Relaxed crystal structures

K2ReO4 (I4/mmm), relaxed in r2SCAN:
{"group": "I4/mmm", "cell": {"a": 3.925, "c": 13.225}, "sites": [["K", "4e", 0, 0, 0.3484], ["Re", "2a", 0, 0, 0], ["O", "4c", 0, 0.5, 0], ["O", "4e", 0, 0, 0.1381]]}

Na2ReO4 (I4/mmm), relaxed in r2SCAN:
{"group": "I4/mmm", "cell": {"a": 3.878, "c": 11.653}, "sites": [["Na", "4e", 0, 0, 0.3516], ["Re", "2a", 0, 0, 0], ["O", "4c", 0, 0.5, 0], ["O", "4e", 0, 0, 0.1561]]}

K2OsO4 (I4/mmm), no spin, relaxed in r2SCAN:
{"group": "I4/mmm", "cell": {"a": 3.853, "c": 13.43}, "sites": [["K", "4e", 0, 0, 0.3442], ["Os", "2a", 0, 0, 0], ["O", "4c", 0, 0.5, 0], ["O", "4e", 0, 0, 0.1395]]}

Ba2IrO4 (C2/c), relaxed in r2SCAN:
{"group": "C2/c", "cell": {"a": 19.198, "b": 10.073, "c": 7.388, "beta": 109.03}, "sites": [["Ba", "4e", 0, 0.2513, 0.25], ["Ba", "4e", 0, 0.6101, 0.25], ["Ba", "8f", 0.3892, 0.5708, 0.8113], ["Ba", "8f", 0.2013, 0.5838, 0.0415], ["Ir", "4c", 0.25, 0.25, 0], ["Ir", "8f", 0.1372, 0.2514, 0.1068], ["O", "8f", 0.1998, 0.092, 0.0723], ["O", "8f", 0.2386, 0.335, 0.236], ["O", "8f", 0.148, 0.3227, 0.8507], ["O", "8f", 0.0824, 0.4161, 0.1366], ["O", "8f", 0.1357, 0.1772, 0.3603], ["O", "8f", 0.0413, 0.1573, 0.9697]]}

Ba2IrO4 (C2), relaxed in r2SCAN:
{"group": "C2", "cell": {"a": 10.839, "b": 10.113, "c": 14.916, "beta": 124.01}, "sites": [["Ba", "4c", 0.8195, 0, 0.2029], ["Ba", "2a", 0, 0.2994, 0], ["Ba", "4c", 0.8045, 0.353, 0.1885], ["Ba", "4c", 0.6284, 0.306, 0.4185], ["Ba", "4c", 0.9069, 0.6657, 0.1041], ["Ba", "4c", 0.708, 0.6525, 0.2981], ["Ba", "2b", 0, 0.1557, 0.5], ["Ir", "4c", 0.9486, -0.0101, 0.0567], ["Ir", "4c", 0.6686, -0.0119, 0.3348], ["Ir", "4c", 0.5579, -0.0145, 0.4408], ["O", "2a", 0, 0.8178, 0], ["O", "4c", 0.1513, 0.0762, 0.0977], ["O", "4c", 0.9008, 0.1513, 0.1078], ["O", "4c", 0.043, 0.9118, 0.2039], ["O", "4c", 0.7551, 0.9128, 0.0182], ["O", "4c", 0.7274, 0.1483, 0.2925], ["O", "4c", 0.8574, 0.9019, 0.3761], ["O", "4c", 0.5801, 0.9213, 0.1868], ["O", "4c", 0.601, 0.8204, 0.3822], ["O", "4c", 0.7624, 0.0613, 0.493], ["O", "4c", 0.4669, 0.0778, 0.2941], ["O", "2b", 0, 0.6362, 0.5], ["O", "4c", 0.635, 0.9108, 0.5892]]}
